Relaxed structures: GaP0.3125Sb0.6875/Ge on In0.25Ga0.75As(110)

Each layer is strained to the substrate's lattice, and an alloy is one quasirandom cell.

Bulk GaP0.3125Sb0.6875, strained in its (110) plane (16 Ga, 5 P and 11 Sb atoms), relaxed in r2SCAN+rVV10:
32
Lattice="8.1459 0 0 0 11.52 0 0 0 8.4664" pbc="T T T"
Ga 4.092 0.048 1.06
P 2.034 4.322 1.122
P 6.115 4.303 1.096
Ga 8.137 5.558 1.079
Sb 2.026 10.054 1.111
Sb 6.12 10.054 1.116
Ga 8.121 0.148 1.237
Ga 4.092 5.634 1.198
Ga 1.901 2.915 3.04
Sb 4.081 1.537 3.148
P 8.116 1.566 3.141
Ga 6.219 3.01 3.159
P 4.108 7.039 3.154
Sb 8.136 7.083 3.164
Ga 2.204 8.451 3.174
Ga 5.963 8.484 3.155
Ga 0.004 0.183 5.097
Ga 4.207 5.718 5.138
P 6.104 4.294 5.244
Sb 2.031 10.063 5.227
Sb 6.114 10.075 5.228
Ga 4.067 0.101 5.292
Sb 2.033 4.287 5.27
Ga 7.998 5.651 5.291
Sb 4.096 1.541 7.437
Sb 8.128 1.512 7.425
Ga 6.106 3.144 7.41
Sb 4.1 7.081 7.415
Sb 8.123 7.069 7.435
Ga 2.018 8.63 7.398
Ga 6.133 8.673 7.418
Ga 2.044 3.053 7.586

Bulk Ge, strained in its (110) plane (Ge), relaxed in r2SCAN+rVV10:
{"group": "Imma", "cell": {"a": 3.966, "b": 4.073, "c": 5.76}, "sites": [["Ge", "4e", 0, 0.25, 0.1235]]}

A superlattice of the two layers (32 Ga, 64 Ge, 10 P and 22 Sb atoms), relaxed in r2SCAN:
128
Lattice="8.1459 0 0 0 11.52 0 0 0 32.7959" pbc="T T T"
Ga 4.075 0.063 0.928
Ga 8.145 5.585 0.918
P 2.028 4.279 1.049
P 6.124 4.282 1.103
Ga 4.083 5.656 1.101
Sb 2.031 10.028 1.128
Sb 6.112 10.037 1.065
Ga 8.133 0.162 1.18
Ga 1.903 2.87 2.987
Sb 4.088 1.478 3.09
P 8.114 1.519 3.128
P 4.113 6.981 3.124
Sb 8.129 7.019 3.093
Ga 5.96 8.443 3.106
Ga 6.221 2.975 3.155
Ga 2.205 8.382 3.157
Ga 0.005 0.137 5.069
Ga 4.21 5.677 5.111
Ga 4.064 0.054 5.247
Sb 2.036 4.245 5.217
P 6.103 4.252 5.225
Ga 7.997 5.611 5.243
Sb 2.029 10.013 5.196
Sb 6.115 10.03 5.185
Sb 4.095 1.486 7.403
Sb 8.126 1.46 7.386
Ga 6.107 3.09 7.374
Sb 4.101 7.044 7.378
Sb 8.121 7.028 7.395
Ga 2.016 8.586 7.369
Ga 6.133 8.635 7.382
Ga 2.041 3.001 7.53
Ga 4.089 0.003 9.507
P 2.033 4.278 9.524
P 6.114 4.261 9.506
Ga 8.136 5.516 9.511
Ga 4.091 5.584 9.609
Sb 2.024 10.006 9.55
Sb 6.118 10.004 9.559
Ga 8.12 0.101 9.656
Ga 1.9 2.883 11.442
P 8.117 1.53 11.539
Sb 4.081 1.5 11.599
Ga 6.221 2.974 11.553
P 4.104 6.981 11.565
Sb 8.136 7.023 11.617
Ga 2.205 8.391 11.604
Ga 5.96 8.42 11.594
Ga 0.002 0.103 13.451
P 6.108 4.25 13.627
Ga 4.207 5.675 13.552
Ga 4.066 0.026 13.727
Sb 2.033 4.235 13.682
Sb 2.027 9.999 13.653
Sb 6.116 10.008 13.666
Ga 8 5.619 13.779
Sb 8.12 1.431 15.753
Ga 6.111 3.099 15.753
Sb 4.103 7.155 15.769
Sb 4.102 1.451 15.895
Sb 8.114 7.148 15.895
Ga 2.027 8.715 15.931
Ga 2.033 2.972 15.969
Ga 6.116 8.777 15.979
Ge 6.112 4.352 17.88
Ge 2.036 10.11 17.926
Ge 2.033 4.36 17.962
Ge 4.078 5.742 18.01
Ge 6.108 10.118 17.983
Ge 8.137 11.508 17.995
Ge 8.139 5.73 18.089
Ge 4.08 11.496 18.068
Ge 0.004 1.511 19.93
Ge 6.105 2.912 19.893
Ge 4.071 7.275 19.937
Ge 2.034 8.693 19.936
Ge 4.069 1.507 19.972
Ge 2.041 2.923 19.951
Ge 0.003 7.275 19.978
Ge 6.112 8.679 19.961
Ge 0 0.04 21.919
Ge 4.075 0.038 21.941
Ge 2.037 4.373 21.937
Ge 6.111 4.371 21.896
Ge 0.002 5.793 21.933
Ge 4.073 5.795 21.913
Ge 2.038 10.137 21.927
Ge 6.11 10.136 21.937
Ge 0.001 1.5 23.912
Ge 4.075 1.501 23.913
Ge 2.039 2.922 23.926
Ge 6.109 2.924 23.905
Ge 0 7.244 23.91
Ge 4.075 7.245 23.908
Ge 2.036 8.669 23.904
Ge 6.112 8.67 23.911
Ge 0 0.036 25.899
Ge 4.075 0.034 25.881
Ge 2.037 4.368 25.922
Ge 6.111 4.367 25.915
Ge 0.001 5.794 25.891
Ge 4.074 5.796 25.906
Ge 2.038 10.135 25.881
Ge 6.11 10.136 25.882
Ge 0.001 1.474 27.909
Ge 4.075 1.471 27.869
Ge 2.041 2.893 27.904
Ge 6.107 2.896 27.911
Ge 0 7.27 27.85
Ge 4.075 7.268 27.886
Ge 2.036 8.694 27.873
Ge 6.112 8.695 27.868
Ge 0.002 5.788 29.796
Ge 0 0.056 29.936
Ge 4.075 0.053 29.872
Ge 2.036 4.389 29.861
Ge 6.111 4.387 29.886
Ge 4.072 5.795 29.863
Ge 2.037 10.139 29.873
Ge 6.111 10.137 29.865
Ge 6.123 8.531 31.73
Ge 4.068 1.54 31.836
Ge 0.006 7.129 31.817
Ge 2.024 8.551 31.756
Ge 0.006 1.524 31.947
Ge 6.107 2.94 31.903
Ge 2.039 2.951 31.864
Ge 4.07 7.146 31.909
